Relaxed structures from a DFT study of a single Rh adatom on Rh(111) with Cu in a quarter of its top layer

They can include metastable forms and reference structures, such as a clean host or a free molecule. Learned potentials proposed many of the starting structures, and made any amorphous part.

A clean slab (Cu4Rh60, net moment 4.6 μB), relaxed in r2SCAN+rVV10 with the first 32 atoms held:
64
Lattice="10.7147 0 0 5.3573 9.2792 0 0 0 22.1" pbc="T T F"
Rh 1.339 0.773 2
Rh 4.018 0.773 2
Rh 6.697 0.773 2
Rh 9.375 0.773 2
Rh 2.679 3.093 2
Rh 5.357 3.093 2
Rh 8.036 3.093 2
Rh 10.715 3.093 2
Rh 4.018 5.413 2
Rh 6.697 5.413 2
Rh 9.375 5.413 2
Rh 12.054 5.413 2
Rh 5.357 7.732 2
Rh 8.036 7.732 2
Rh 10.715 7.732 2
Rh 13.393 7.732 2
Rh 2.679 1.546 4.187
Rh 5.357 1.546 4.187
Rh 8.036 1.546 4.187
Rh 10.715 1.546 4.187
Rh 4.018 3.866 4.187
Rh 6.697 3.866 4.187
Rh 9.375 3.866 4.187
Rh 12.054 3.866 4.187
Rh 5.357 6.186 4.187
Rh 8.036 6.186 4.187
Rh 10.715 6.186 4.187
Rh 13.393 6.186 4.187
Rh 6.697 8.506 4.187
Rh 9.375 8.506 4.187
Rh 12.054 8.506 4.187
Rh 14.733 8.506 4.187
Rh 0.001 0 6.345
Rh 2.678 0 6.345
Rh 5.358 0 6.345
Rh 8.036 0 6.345
Rh 1.339 2.319 6.345
Rh 4.018 2.32 6.34
Rh 6.697 2.319 6.345
Rh 9.375 2.32 6.34
Rh 2.679 4.64 6.345
Rh 5.357 4.64 6.345
Rh 8.037 4.64 6.345
Rh 10.714 4.64 6.345
Rh 4.018 6.959 6.345
Rh 6.697 6.959 6.34
Rh 9.375 6.959 6.345
Rh 12.054 6.959 6.34
Cu 1.339 0.773 8.52
Rh 4.018 0.773 8.498
Cu 6.697 0.773 8.52
Rh 9.375 0.773 8.498
Rh 2.679 3.093 8.498
Rh 5.357 3.093 8.498
Rh 8.036 3.093 8.498
Rh 10.714 3.093 8.498
Cu 4.018 5.413 8.52
Rh 6.697 5.413 8.498
Cu 9.375 5.413 8.52
Rh 12.054 5.413 8.498
Rh 5.358 7.732 8.498
Rh 8.036 7.732 8.498
Rh 10.715 7.732 8.498
Rh 13.393 7.732 8.498

A clean slab (Cu4Rh60), relaxed in PBEsol with the first 32 atoms held:
64
Lattice="10.692 0 0 5.346 9.2596 0 0 0 22.0534" pbc="T T F"
Rh 1.337 0.771 1.996
Rh 4.01 0.771 1.996
Rh 6.683 0.771 1.996
Rh 9.356 0.771 1.996
Rh 2.673 3.086 1.996
Rh 5.346 3.086 1.996
Rh 8.019 3.086 1.996
Rh 10.692 3.086 1.996
Rh 4.01 5.401 1.996
Rh 6.683 5.401 1.996
Rh 9.356 5.401 1.996
Rh 12.029 5.401 1.996
Rh 5.346 7.716 1.996
Rh 8.019 7.716 1.996
Rh 10.692 7.716 1.996
Rh 13.365 7.716 1.996
Rh 2.673 1.543 4.178
Rh 5.346 1.543 4.178
Rh 8.019 1.543 4.178
Rh 10.692 1.543 4.178
Rh 4.01 3.858 4.178
Rh 6.683 3.858 4.178
Rh 9.356 3.858 4.178
Rh 12.029 3.858 4.178
Rh 5.346 6.173 4.178
Rh 8.019 6.173 4.178
Rh 10.692 6.173 4.178
Rh 13.365 6.173 4.178
Rh 6.683 8.488 4.178
Rh 9.356 8.488 4.178
Rh 12.029 8.488 4.178
Rh 14.702 8.488 4.178
Rh 0.002 0.001 6.324
Rh 2.672 0.001 6.324
Rh 5.348 0.001 6.324
Rh 8.018 0.001 6.324
Rh 1.337 2.313 6.324
Rh 4.01 2.315 6.326
Rh 6.683 2.313 6.324
Rh 9.356 2.315 6.326
Rh 2.675 4.63 6.324
Rh 5.345 4.63 6.324
Rh 8.021 4.63 6.324
Rh 10.691 4.63 6.324
Rh 4.01 6.943 6.324
Rh 6.683 6.945 6.326
Rh 9.356 6.943 6.324
Rh 12.029 6.945 6.326
Cu 1.337 0.771 8.503
Rh 4.01 0.773 8.462
Cu 6.683 0.771 8.503
Rh 9.356 0.773 8.462
Rh 2.674 3.086 8.462
Rh 5.345 3.086 8.462
Rh 8.02 3.086 8.462
Rh 10.691 3.086 8.462
Cu 4.01 5.401 8.503
Rh 6.683 5.403 8.462
Cu 9.356 5.401 8.503
Rh 12.029 5.403 8.462
Rh 5.347 7.715 8.462
Rh 8.018 7.715 8.462
Rh 10.693 7.715 8.462
Rh 13.364 7.715 8.462

A clean slab (Cu4Rh60), relaxed in RPBE with the first 32 atoms held:
64
Lattice="10.9002 0 0 5.4501 9.4399 0 0 0 22.4828" pbc="T T F"
Rh 1.363 0.786 2.035
Rh 4.088 0.786 2.035
Rh 6.813 0.786 2.035
Rh 9.538 0.786 2.035
Rh 2.725 3.147 2.035
Rh 5.45 3.147 2.035
Rh 8.175 3.147 2.035
Rh 10.9 3.147 2.035
Rh 4.088 5.506 2.035
Rh 6.813 5.506 2.035
Rh 9.538 5.506 2.035
Rh 12.263 5.506 2.035
Rh 5.45 7.866 2.035
Rh 8.175 7.866 2.035
Rh 10.9 7.866 2.035
Rh 13.625 7.866 2.035
Rh 2.725 1.573 4.26
Rh 5.45 1.573 4.26
Rh 8.175 1.573 4.26
Rh 10.9 1.573 4.26
Rh 4.088 3.933 4.26
Rh 6.813 3.933 4.26
Rh 9.538 3.933 4.26
Rh 12.263 3.933 4.26
Rh 5.45 6.293 4.26
Rh 8.175 6.293 4.26
Rh 10.9 6.293 4.26
Rh 13.625 6.293 4.26
Rh 6.813 8.653 4.26
Rh 9.538 8.653 4.26
Rh 12.263 8.653 4.26
Rh 14.988 8.653 4.26
Rh 0.001 0.001 6.443
Rh 2.724 0.001 6.443
Rh 5.452 0.001 6.443
Rh 8.174 0.001 6.443
Rh 1.363 2.358 6.443
Rh 4.088 2.36 6.445
Rh 6.813 2.358 6.443
Rh 9.538 2.36 6.445
Rh 2.727 4.721 6.443
Rh 5.449 4.721 6.443
Rh 8.177 4.721 6.443
Rh 10.899 4.721 6.443
Rh 4.088 7.078 6.443
Rh 6.813 7.08 6.445
Rh 9.538 7.078 6.443
Rh 12.263 7.08 6.445
Rh 4.088 0.788 8.625
Rh 9.538 0.788 8.625
Rh 2.726 3.146 8.625
Rh 5.449 3.146 8.625
Rh 8.176 3.146 8.625
Rh 10.899 3.146 8.625
Rh 6.813 5.508 8.625
Rh 12.263 5.508 8.625
Rh 5.451 7.866 8.625
Rh 8.174 7.866 8.625
Rh 10.901 7.866 8.625
Rh 13.624 7.866 8.625
Cu 1.363 0.786 8.691
Cu 6.813 0.786 8.691
Cu 4.088 5.506 8.691
Cu 9.538 5.506 8.691
